Relaxed point defects in Cu2GeS3 (Imm2)

Each is one defect in a periodic cell, named by the atoms that it adds and removes. Nearby atoms may have rearranged, and its site needn't be the most stable one. Unless it was free, the lattice is the bulk crystal's, which may come from another functional.

Cu in place of one Ge atom (Cu19Ge8S27, atomic moments summing to 2.6 μB), loosely relaxed in r2SCAN:
54
Lattice="0 -11.1049 0 -5.6226 -5.5525 -7.9149 5.6226 -5.5525 -7.9149" pbc="T T T"
Cu -0.003 -14.733 -15.776
Cu 0.007 -11.118 -15.789
Cu -0.003 -18.58 -15.749
S -0.006 -20.395 -14.481
S -0.005 -16.635 -14.463
S -0.003 -12.923 -14.467
Cu -1.844 -20.323 -13.228
Cu 1.804 -20.335 -13.237
Cu -1.85 -12.983 -13.199
Cu 1.818 -12.978 -13.211
Ge -1.883 -16.664 -13.045
Ge 1.871 -16.662 -13.026
S -1.851 -18.526 -11.841
S 1.895 -18.53 -11.84
S -1.863 -14.793 -11.842
S 1.889 -14.792 -11.838
S -1.883 -11.074 -11.816
S 1.874 -11.074 -11.824
Cu -0.007 -14.812 -10.573
Cu -3.719 -7.406 -10.552
Cu 0.007 -7.412 -10.559
Cu -3.746 -14.831 -10.544
Cu 3.746 -14.799 -10.546
Cu 3.739 -7.407 -10.534
Ge -3.771 -11.129 -10.381
Ge -0.005 -11.117 -10.411
Ge 3.737 -11.12 -10.376
S -3.708 -16.66 -9.195
S 0.004 -16.643 -9.185
S 3.695 -16.639 -9.191
S -3.744 -12.987 -9.175
S 0.017 -12.968 -9.2
S 3.783 -12.974 -9.173
S -3.756 -9.238 -9.2
S 0.002 -9.243 -9.205
S 3.774 -9.236 -9.184
Cu -1.873 -12.982 -7.904
Cu 1.873 -12.986 -7.905
Cu -1.898 -9.244 -7.93
Cu 1.859 -9.239 -7.933
Ge -1.925 -5.572 -7.828
Ge 1.919 -5.566 -7.831
S -1.887 -14.813 -6.572
S 1.888 -14.811 -6.565
S -1.881 -7.406 -6.563
S 1.89 -7.402 -6.565
S -1.865 -11.082 -6.534
S 1.868 -11.079 -6.543
Cu -0.026 -14.811 -5.308
Cu -0.013 -7.413 -5.287
Ge -0.004 -11.117 -5.101
S 0.019 -12.981 -3.912
S 0.018 -9.231 -3.921
S -0.001 -5.53 -3.898

Cu in place of one Ge atom (Cu19Ge8S27, charge +1), loosely relaxed in HSE06:
54
Lattice="0 -11.1049 0 -5.6226 -5.5525 -7.9149 5.6226 -5.5525 -7.9149" pbc="T T T"
Cu 0.012 -14.705 -15.786
Cu 0.041 -18.585 -15.722
S -0.057 -20.43 -14.492
S -0.02 -12.898 -14.475
S 0.011 -16.639 -14.444
Cu 1.757 -20.308 -13.3
Cu 1.818 -13.031 -13.255
Ge -1.872 -16.668 -13.067
Ge 1.892 -16.669 -13.024
S -1.823 -18.517 -11.875
S 1.906 -18.529 -11.872
S -1.837 -14.815 -11.877
S 1.893 -14.817 -11.851
S -1.909 -11.082 -11.778
S 1.868 -11.079 -11.79
Cu -3.678 -18.478 -10.556
Cu 0.028 -18.499 -10.569
Cu -3.716 -14.811 -10.56
Cu 0.003 -14.818 -10.571
Ge -3.783 -11.119 -10.372
Ge -0.007 -11.121 -10.408
Ge 3.724 -11.128 -10.365
S -3.7 -16.637 -9.185
S 3.674 -16.642 -9.187
S -3.748 -12.961 -9.199
S 0.007 -12.953 -9.218
S 3.793 -12.96 -9.179
S 0.004 -9.26 -9.229
S 3.779 -9.252 -9.204
S -3.751 -9.241 -9.21
S -0.013 -16.655 -9.144
Cu 1.871 -9.226 -7.954
Cu -1.874 -12.979 -7.91
Cu 1.876 -12.97 -7.924
Cu -1.876 -9.232 -7.94
Cu 5.615 -5.579 -7.921
Ge -1.933 -5.545 -7.814
Ge 1.909 -5.543 -7.837
S -1.891 -14.824 -6.567
S 1.86 -14.822 -6.589
S -1.89 -7.379 -6.581
S 1.887 -7.378 -6.603
S -1.859 -11.081 -6.51
S 1.864 -11.078 -6.52
Cu -0.028 -14.811 -5.29
Cu 3.743 -14.775 -5.319
Cu -0.007 -7.424 -5.311
Cu 3.742 -7.448 -5.309
Ge 0.001 -11.109 -5.091
S 0.049 -12.947 -3.915
S 0.032 -9.241 -3.935
S -0.015 -5.537 -3.857
Cu -1.858 -9.24 -2.631
Cu -1.872 -1.854 -2.64

Cu in place of one Ge atom (Cu19Ge8S27, atomic moments summing to 2.6 μB), relaxed in HSE06:
54
Lattice="0 -11.1049 0 -5.6226 -5.5525 -7.9149 5.6226 -5.5525 -7.9149" pbc="T T T"
Cu -0.01 -18.604 -15.76
Cu -0.003 -14.709 -15.771
Cu -0.003 -11.127 -15.814
S -0.01 -20.432 -14.491
S -0.015 -12.895 -14.458
S -0.004 -16.64 -14.442
Cu 1.804 -20.348 -13.243
Cu 1.818 -12.984 -13.233
Ge -1.874 -16.658 -13.044
Ge 1.87 -16.661 -13.023
S -1.843 -18.509 -11.865
S 1.885 -18.517 -11.869
S -1.849 -14.813 -11.864
S 1.878 -14.814 -11.864
S -1.88 -11.079 -11.768
S 1.891 -11.088 -11.767
Cu -3.712 -18.499 -10.555
Cu 0.01 -18.506 -10.559
Cu -3.732 -14.829 -10.556
Cu 0.001 -14.832 -10.565
Cu 3.739 -14.803 -10.562
Cu 3.733 -7.397 -10.543
Ge -3.767 -11.117 -10.354
Ge 0.003 -11.112 -10.385
Ge 3.75 -11.107 -10.358
S -3.667 -16.65 -9.189
S 3.651 -16.632 -9.195
S -3.755 -12.968 -9.191
S 0.01 -12.955 -9.213
S 3.777 -12.955 -9.198
S 0.001 -9.259 -9.217
S -3.76 -9.248 -9.207
S 3.773 -9.249 -9.202
S 0.001 -16.649 -9.134
Cu -1.877 -12.981 -7.912
Cu 1.872 -12.985 -7.918
Cu -1.892 -9.251 -7.923
Cu 1.866 -9.245 -7.932
Ge -1.921 -5.563 -7.817
Ge 1.915 -5.554 -7.826
S -1.896 -14.829 -6.578
S 1.888 -14.826 -6.579
S -1.887 -7.385 -6.575
S 1.89 -7.38 -6.587
S -1.863 -11.088 -6.493
S 1.872 -11.085 -6.506
Cu -0.023 -14.815 -5.31
Cu 3.772 -14.767 -5.323
Cu -0.011 -7.413 -5.298
Cu 3.754 -7.436 -5.298
Ge 0.001 -11.112 -5.082
S 0.021 -12.964 -3.925
S 0.019 -9.25 -3.932
S 0.008 -5.536 -3.854

Cu in place of one Ge atom (Cu19Ge8S27, charge -1, atomic moments summing to 1.7 μB), relaxed in HSE06:
54
Lattice="0 -11.1049 0 -5.6226 -5.5525 -7.9149 5.6226 -5.5525 -7.9149" pbc="T T T"
Cu 0.008 -14.73 -15.776
Cu -0.011 -11.137 -15.805
Cu 0.012 -18.572 -15.733
S -0.012 -20.418 -14.494
S -0.025 -12.92 -14.465
S 0.005 -16.64 -14.433
Cu 1.805 -20.357 -13.256
Cu 1.81 -12.976 -13.233
Ge -1.866 -16.669 -13.036
Ge 1.872 -16.666 -13.011
S -1.857 -18.52 -11.879
S 1.887 -18.522 -11.874
S -1.845 -14.811 -11.874
S 1.883 -14.813 -11.86
S -1.887 -11.058 -11.785
S 1.888 -11.073 -11.789
Cu 0.003 -18.504 -10.567
Cu -3.725 -14.832 -10.552
Cu 0.001 -14.839 -10.56
Cu 3.743 -14.81 -10.552
Cu -3.711 -18.485 -10.548
Cu 3.725 -7.399 -10.537
Ge -3.761 -11.118 -10.36
Ge 0.003 -11.117 -10.409
Ge 3.742 -11.126 -10.358
S -3.681 -16.642 -9.174
S 3.651 -16.635 -9.186
S -3.744 -12.962 -9.204
S 3.79 -12.961 -9.186
S 0.012 -12.95 -9.223
S 0.001 -9.264 -9.231
S 3.776 -9.26 -9.206
S -3.755 -9.246 -9.211
S -0.002 -16.658 -9.133
Cu -1.879 -12.97 -7.903
Cu 1.874 -12.972 -7.913
Cu 1.866 -9.252 -7.941
Cu -1.886 -9.249 -7.925
Ge -1.924 -5.545 -7.811
Ge 1.914 -5.539 -7.819
S -1.872 -14.827 -6.577
S 1.859 -14.825 -6.58
S -1.887 -7.376 -6.579
S 1.878 -7.379 -6.6
S -1.86 -11.082 -6.491
S 1.878 -11.079 -6.503
Cu 3.774 -14.799 -5.34
Cu -0.014 -7.408 -5.292
Cu 3.739 -7.418 -5.293
Cu -0.023 -3.728 -5.281
Ge 0.003 -11.115 -5.081
S 0.017 -12.954 -3.917
S 0.023 -9.253 -3.931
S 0.004 -5.54 -3.852

Cu in place of one Ge atom (Cu19Ge8S27, charge -2, atomic moments summing to 0.9 μB), loosely relaxed in HSE06:
54
Lattice="0 -11.1049 0 -5.6226 -5.5525 -7.9149 5.6226 -5.5525 -7.9149" pbc="T T T"
Cu -0.014 -14.747 -15.766
Cu 0.007 -18.591 -15.733
S -0.014 -20.451 -14.494
S -0.009 -12.909 -14.46
S 0.012 -16.647 -14.435
Cu 1.808 -20.366 -13.257
Cu -1.857 -12.951 -13.214
Cu 1.816 -12.94 -13.208
Ge -1.862 -16.66 -13.018
Ge 1.865 -16.66 -13.008
S -1.861 -18.524 -11.888
S 1.882 -18.521 -11.882
S -1.867 -14.804 -11.878
S 1.879 -14.804 -11.873
S -1.889 -11.076 -11.787
S 1.897 -11.076 -11.808
Cu -0.007 -18.502 -10.563
Cu -3.741 -14.814 -10.56
Cu -0.011 -14.842 -10.574
Cu -3.717 -18.483 -10.539
Cu 3.719 -14.829 -10.545
Cu 3.713 -7.397 -10.535
Ge -3.749 -11.106 -10.365
Ge 0.006 -11.116 -10.424
Ge 3.737 -11.117 -10.357
S -3.648 -16.628 -9.199
S 3.656 -16.646 -9.182
S 3.791 -12.96 -9.193
S -3.747 -12.949 -9.204
S 0.012 -12.949 -9.236
S 0.003 -9.27 -9.236
S 3.771 -9.254 -9.202
S -3.752 -9.244 -9.21
S 0.014 -16.649 -9.135
Cu -1.878 -12.972 -7.906
Cu 1.873 -12.977 -7.916
Cu 1.862 -9.251 -7.924
Cu -1.889 -9.243 -7.916
Cu -5.599 -5.603 -7.88
Ge -1.919 -5.554 -7.825
Ge 1.923 -5.562 -7.813
S -1.865 -14.833 -6.585
S 1.86 -14.831 -6.584
S -1.871 -7.363 -6.584
S 1.865 -7.38 -6.581
S -1.859 -11.083 -6.495
S 1.878 -11.088 -6.495
Cu 3.771 -14.818 -5.333
Cu -0.018 -7.398 -5.277
Cu -0.02 -3.724 -5.28
Ge -0.001 -11.108 -5.078
S 0.015 -12.947 -3.914
S 0.004 -9.253 -3.921
S 0.001 -5.535 -3.852

Cu in place of one Ge atom (Cu19Ge8S27, charge -3), loosely relaxed in HSE06:
54
Lattice="0 -11.1049 0 -5.6226 -5.5525 -7.9149 5.6226 -5.5525 -7.9149" pbc="T T T"
Cu -0.008 -14.779 -15.81
Cu 0.009 -18.506 -15.746
Cu -0.017 -11.094 -15.724
S -0.013 -20.337 -14.511
S -0.005 -12.961 -14.531
S 0.023 -16.615 -14.396
Cu 1.802 -20.361 -13.267
Cu -1.824 -12.96 -13.24
Cu 1.782 -12.944 -13.225
Ge -1.848 -16.658 -13.007
Ge 1.859 -16.657 -12.993
S -1.88 -18.504 -11.862
S 1.896 -18.509 -11.862
S -1.88 -14.798 -11.866
S 1.888 -14.795 -11.862
S -1.86 -11.065 -11.823
S 1.856 -11.064 -11.848
Cu -0.007 -18.504 -10.569
Cu -0.013 -14.835 -10.575
Cu -3.746 -14.854 -10.528
Cu 3.722 -14.848 -10.518
Cu -3.739 -7.385 -10.517
Cu 3.718 -7.396 -10.509
Ge -3.724 -11.131 -10.389
Ge 0.002 -11.111 -10.45
Ge 3.714 -11.136 -10.383
S -3.699 -16.658 -9.152
S -3.747 -12.96 -9.203
S 3.802 -12.962 -9.185
S 0.017 -12.932 -9.236
S -3.743 -9.273 -9.222
S 0.009 -9.274 -9.237
S 3.775 -9.277 -9.21
S 3.697 -16.662 -9.146
S 0.01 -16.65 -9.142
Cu -1.879 -12.975 -7.905
Cu 1.88 -12.979 -7.916
Cu -1.888 -9.246 -7.915
Cu 1.869 -9.248 -7.922
Ge -1.941 -5.565 -7.834
Ge 1.935 -5.565 -7.83
S -1.868 -14.84 -6.589
S 1.864 -14.837 -6.588
S -1.871 -7.369 -6.581
S 1.872 -7.373 -6.58
S -1.854 -11.086 -6.487
S 1.885 -11.088 -6.487
Cu 3.774 -14.798 -5.343
Cu -0.016 -7.404 -5.279
Cu -0.02 -3.738 -5.283
Ge 0.004 -11.115 -5.083
S 0.009 -12.954 -3.917
S 0.005 -9.262 -3.917
S 0.008 -5.549 -3.847

One interstitial S atom (Cu18Ge9S28, charge -2), loosely relaxed in r2SCAN:
55
Lattice="0 -11.1049 0 -5.6226 -5.5525 -7.9149 5.6226 -5.5525 -7.9149" pbc="T T T"
Cu -0.026 -18.521 -15.613
Cu 0.001 -14.826 -15.633
Ge -0.002 -11.131 -15.544
S -0.009 -20.381 -14.32
S -0.12 -16.647 -14.287
S 0.03 -12.952 -14.287
Ge -1.937 -16.649 -12.885
Ge 1.555 -16.637 -12.668
S 2.354 -11.095 -11.953
S 1.946 -18.574 -11.751
S -2.216 -11.106 -11.798
S -1.875 -18.522 -11.726
S -1.966 -14.753 -11.728
S 1.654 -14.692 -11.531
Ge 0.081 -10.931 -10.893
Cu 0.013 -18.406 -10.485
Cu 3.699 -14.759 -10.541
Ge -3.859 -11.113 -10.369
Ge 3.864 -11.081 -10.386
Cu -3.807 -7.411 -10.442
Cu 3.8 -7.375 -10.448
Cu -0.246 -14.587 -10.281
S 0.171 -12.674 -9.263
S 0.187 -9.193 -9.309
S -0.009 -16.552 -9.169
S 3.876 -12.93 -9.169
S 3.88 -9.219 -9.154
S -3.794 -16.619 -9.111
S 3.8 -16.595 -9.12
S -3.844 -12.968 -9.141
S -3.807 -9.263 -9.133
Cu -1.783 -13.213 -8.353
Cu -1.761 -9.152 -8.33
Cu 1.965 -12.902 -7.927
Cu 1.942 -9.273 -7.945
Ge -1.86 -5.533 -7.759
Ge 1.875 -5.536 -7.746
S -1.284 -11.334 -7.043
S -1.83 -14.738 -6.665
S -1.824 -7.404 -6.657
S 1.876 -14.745 -6.61
S 1.88 -7.405 -6.578
S 2.031 -11.048 -6.54
S -2.557 -10.075 -5.955
Cu -3.675 -14.791 -5.3
Cu -0.018 -14.809 -5.307
Cu -0.023 -7.438 -5.29
Ge 0.125 -11.184 -5.239
Cu -3.662 -7.495 -5.176
Cu 3.665 -7.416 -5.201
Cu 3.637 -3.699 -5.192
S -0.058 -9.3 -3.997
S 0.033 -12.969 -3.93
S 0.018 -5.537 -3.907
Cu 1.697 -9.275 -2.602

One interstitial S atom (Cu18Ge9S28), loosely relaxed in r2SCAN:
55
Lattice="0 -11.1049 0 -5.6226 -5.5525 -7.9149 5.6226 -5.5525 -7.9149" pbc="T T T"
Cu 0.008 -14.836 -15.767
Cu -0.007 -18.501 -15.744
Ge 0.004 -11.121 -15.633
S 0.012 -20.343 -14.441
S -0.107 -16.638 -14.362
S 0.041 -12.971 -14.427
Cu 1.858 -20.334 -13.184
Cu -1.866 -12.923 -13.155
Cu 1.871 -12.961 -13.086
Ge -1.902 -16.646 -12.957
Ge 1.555 -16.61 -12.745
S -1.864 -18.507 -11.782
S 1.939 -18.523 -11.777
S -1.953 -14.745 -11.803
S -1.842 -11.05 -11.789
S 1.93 -11.048 -11.809
S 1.665 -14.678 -11.585
Cu 3.676 -14.805 -10.567
Cu 0.01 -18.426 -10.542
Cu -3.759 -7.379 -10.473
Cu 3.79 -7.378 -10.474
Cu -0.233 -14.762 -10.388
Ge -3.745 -11.119 -10.397
Ge 0.041 -11.069 -10.387
Ge 3.787 -11.106 -10.378
S 0.137 -9.163 -9.252
S -3.756 -16.598 -9.155
S 3.772 -16.607 -9.154
S -3.789 -12.975 -9.202
S 3.821 -12.962 -9.194
S 0.119 -12.918 -9.17
S -3.77 -9.249 -9.213
S 3.823 -9.23 -9.187
S 0.001 -16.608 -9.141
Cu -1.819 -8.932 -8.235
Cu -1.875 -13.197 -8.141
Cu 1.973 -12.98 -7.882
Cu 1.94 -9.234 -7.909
Ge 1.888 -5.556 -7.729
Ge -1.873 -5.49 -7.748
S -1.238 -11.338 -6.972
S -1.852 -7.321 -6.575
S -1.865 -14.753 -6.541
S 1.888 -14.784 -6.536
S 2.035 -11.075 -6.545
S 1.903 -7.405 -6.529
S -2.558 -10.075 -6.035
Cu 3.733 -14.78 -5.259
Cu -0.004 -7.426 -5.26
Cu -0.009 -3.697 -5.265
Ge 0.159 -11.188 -5.187
S -0.059 -9.3 -3.987
S 0.042 -12.971 -3.902
S 0.018 -5.536 -3.916
Cu 1.736 -9.265 -2.664

One interstitial S atom (Cu18Ge9S28, charge -1, atomic moments summing to 0.8 μB), loosely relaxed in r2SCAN:
55
Lattice="0 -11.1049 0 -5.6226 -5.5525 -7.9149 5.6226 -5.5525 -7.9149" pbc="T T T"
Ge 0.017 -11.156 -15.705
S 0.012 -20.398 -14.506
S 0.028 -16.663 -14.463
S 0.082 -13.004 -14.477
Cu -1.832 -12.949 -13.225
Cu 1.839 -9.324 -13.215
Ge -1.867 -16.702 -13.059
Cu 1.833 -12.974 -13.098
Ge 1.85 -16.774 -13.006
S -1.881 -14.79 -11.907
S 1.893 -18.619 -11.821
S -1.854 -18.543 -11.839
S 1.781 -14.934 -11.817
S -1.851 -11.081 -11.795
S 1.57 -10.968 -11.685
Cu -3.717 -14.781 -10.563
Cu -0.101 -14.722 -10.581
Cu 3.672 -14.62 -10.53
Cu -3.752 -7.427 -10.538
Cu -0.006 -7.388 -10.529
Cu 3.739 -7.42 -10.512
Ge 3.657 -11.258 -10.391
Ge -3.668 -11.075 -10.38
Ge -0.119 -11.036 -10.302
S 0.037 -16.554 -9.257
S 3.762 -9.292 -9.254
S -3.725 -16.621 -9.234
S 3.755 -16.589 -9.249
S -3.718 -12.953 -9.2
S -0.065 -12.942 -9.164
S -3.734 -9.23 -9.157
S -0.019 -9.178 -9.119
S 3.697 -12.911 -8.881
Cu -5.561 -12.988 -7.864
Cu -1.907 -9.449 -7.937
Cu 1.904 -9.266 -7.94
Cu 5.573 -9.297 -7.931
Ge -1.848 -5.565 -7.871
Cu -1.928 -13.001 -7.819
Cu 1.717 -12.96 -7.809
Ge 1.889 -5.556 -7.819
S -1.746 -7.471 -6.894
S -1.882 -14.875 -6.552
S 1.913 -14.825 -6.587
S 1.883 -11.086 -6.552
S 1.925 -7.407 -6.589
S -1.864 -11.138 -6.484
Cu 0.006 -14.768 -5.378
Cu 0.044 -7.246 -5.291
Cu 3.755 -3.726 -5.293
Ge 0.051 -11.188 -5.094
S -1.832 -7.17 -4.104
S 0.014 -13.031 -3.91
S 0.097 -9.346 -3.939
S 0.317 -5.325 -3.872

One interstitial S atom (Cu18Ge9S28), relaxed in HSE06:
55
Lattice="0 -11.1049 0 -5.6226 -5.5525 -7.9149 5.6226 -5.5525 -7.9149" pbc="T T T"
Cu -0.008 -18.491 -15.754
Cu -0.013 -14.841 -15.762
Ge -0.005 -11.105 -15.607
S 0.002 -20.35 -14.443
S 0.025 -12.949 -14.444
S -0.098 -16.636 -14.315
Cu 1.863 -20.321 -13.182
Cu -1.869 -12.954 -13.164
Cu -1.891 -9.234 -13.151
Cu 1.864 -12.952 -13.093
Ge -1.884 -16.646 -12.933
Ge 1.61 -16.586 -12.777
S -1.857 -18.486 -11.777
S 1.924 -18.482 -11.792
S -1.977 -14.775 -11.798
S -1.844 -11.071 -11.752
S 1.925 -11.041 -11.775
S 1.652 -14.705 -11.625
Cu 3.658 -14.823 -10.585
Cu 0.016 -18.443 -10.519
Cu -3.735 -7.354 -10.458
Cu -0.249 -14.787 -10.392
Ge -3.745 -11.113 -10.394
Ge 0.04 -11.077 -10.377
Ge 3.79 -11.097 -10.378
S -3.789 -12.949 -9.217
S 0.149 -12.912 -9.203
S 3.83 -12.945 -9.234
S -3.805 -9.269 -9.237
S 0.144 -9.207 -9.242
S 3.812 -9.239 -9.221
S -3.766 -16.59 -9.098
S -0.015 -16.614 -9.082
S 3.761 -16.606 -9.105
Cu -1.84 -8.794 -8.357
Cu -1.86 -13.223 -8.192
Cu 1.998 -12.971 -7.892
Cu 1.956 -9.259 -7.888
Ge -1.885 -5.475 -7.707
Ge 1.883 -5.548 -7.711
S -1.183 -11.388 -6.912
S -1.884 -7.312 -6.592
S -1.857 -14.751 -6.545
S 1.891 -14.799 -6.546
S 2.041 -11.095 -6.489
S 1.895 -7.389 -6.549
S -2.531 -10.1 -6.153
Cu -0.018 -7.44 -5.295
Cu 0.004 -3.7 -5.251
Ge 0.188 -11.191 -5.145
S -0.083 -9.32 -4.009
S 0.062 -12.958 -3.891
S 0.015 -5.556 -3.89
Cu 1.705 -9.269 -2.651
Cu -1.832 -12.899 -2.584

One interstitial S atom (Cu18Ge9S28, charge -2), relaxed in HSE06:
55
Lattice="0 -11.1049 0 -5.6226 -5.5525 -7.9149 5.6226 -5.5525 -7.9149" pbc="T T T"
Cu -0.03 -18.532 -15.583
Cu -0.022 -14.799 -15.605
Ge 0.003 -11.101 -15.513
S -0.001 -20.387 -14.291
S 0.016 -12.911 -14.295
S -0.105 -16.637 -14.225
Ge -1.918 -16.657 -12.865
Ge 1.642 -16.576 -12.723
S 2.373 -11.04 -11.9
S 1.948 -18.48 -11.75
S -1.865 -18.506 -11.718
S -1.999 -14.781 -11.735
S -2.234 -11.129 -11.74
S 1.663 -14.692 -11.584
Ge 0.08 -11.056 -10.955
Cu 3.676 -14.789 -10.537
Ge 3.877 -11.073 -10.365
Cu -3.765 -7.397 -10.406
Cu 0.025 -7.381 -10.445
Cu 3.822 -7.355 -10.447
Cu -0.251 -14.686 -10.327
S 0.174 -9.329 -9.367
S 0.171 -12.737 -9.313
S 3.885 -12.917 -9.177
S 3.866 -9.232 -9.152
S -3.801 -16.593 -9.054
S -0.004 -16.594 -9.118
S -3.878 -12.934 -9.138
S -3.868 -9.272 -9.146
S 3.789 -16.596 -9.045
Cu -1.789 -8.817 -8.531
Cu -1.808 -13.25 -8.442
Cu 1.953 -12.939 -7.975
Cu 1.91 -9.317 -7.967
Ge -1.863 -5.481 -7.732
Ge 1.865 -5.54 -7.71
S -1.189 -11.408 -6.962
S -1.808 -14.702 -6.67
S -1.869 -7.367 -6.695
S 1.885 -14.771 -6.597
S 1.859 -7.416 -6.612
S 2.049 -11.091 -6.484
S -2.526 -10.121 -6.152
Cu -3.639 -14.719 -5.279
Cu -0.042 -7.448 -5.332
Cu 0.006 -3.717 -5.269
Ge 0.166 -11.194 -5.181
Cu -3.649 -7.426 -5.169
Cu 3.642 -7.413 -5.21
Cu 3.647 -3.732 -5.149
S -0.092 -9.324 -4.02
S 0.061 -12.96 -3.902
S 0 -5.565 -3.879
Cu 1.656 -9.229 -2.591
Ge 1.73 -5.553 -2.448

One interstitial S atom (Cu18Ge9S28, charge -1, atomic moments summing to 0.8 μB), relaxed in HSE06:
55
Lattice="0 -11.1049 0 -5.6226 -5.5525 -7.9149 5.6226 -5.5525 -7.9149" pbc="T T T"
Ge 0.03 -11.139 -15.653
S 0.037 -13.031 -14.561
S -0.029 -20.377 -14.533
S -0.019 -16.651 -14.388
Cu -1.8 -12.946 -13.175
Cu -1.871 -9.293 -13.159
Ge -1.876 -16.68 -12.99
Ge 1.827 -16.726 -12.949
Cu 1.419 -12.967 -12.819
S 1.863 -18.578 -11.82
S -1.835 -18.515 -11.812
S 1.904 -14.914 -11.758
S -1.879 -14.803 -11.848
S -1.872 -11.091 -11.712
S 1.441 -10.943 -11.709
Cu -0.032 -14.679 -10.589
Cu -3.721 -7.404 -10.505
Cu 0.007 -7.396 -10.456
Ge -3.656 -11.081 -10.314
Ge -0.13 -11.051 -10.248
S 3.706 -9.432 -9.37
S 3.8 -16.724 -9.168
S 0.085 -16.52 -9.206
S 3.738 -12.967 -9.194
S -3.715 -16.609 -9.147
S -3.715 -12.93 -9.148
S -0.036 -12.923 -9.13
S -3.767 -9.238 -9.144
S -0.072 -9.223 -9.072
Cu 5.489 -9.369 -8.012
Cu 1.911 -9.294 -7.969
Cu 1.86 -12.93 -7.89
Cu 5.598 -12.934 -7.916
Cu -1.997 -9.561 -7.867
Cu -1.897 -13.026 -7.805
Ge 1.925 -5.555 -7.77
Ge -1.792 -5.529 -7.825
S -1.445 -7.517 -7.064
S 1.942 -14.812 -6.606
S 1.985 -7.405 -6.602
S -1.83 -14.877 -6.514
S 1.897 -11.085 -6.481
S -1.883 -11.192 -6.386
Cu -3.795 -14.799 -5.357
Cu 0.067 -7.263 -5.298
Cu 0.076 -3.72 -5.293
Ge 0.037 -11.125 -5.052
S -2.055 -6.632 -4.793
S 0.051 -12.972 -3.907
S 0.026 -9.251 -3.946
S 0.324 -5.464 -3.807
Ge -1.906 -5.749 -2.734
Cu -1.869 -1.959 -2.65
Cu -1.82 -9.294 -2.575
Cu 1.857 -9.206 -2.626
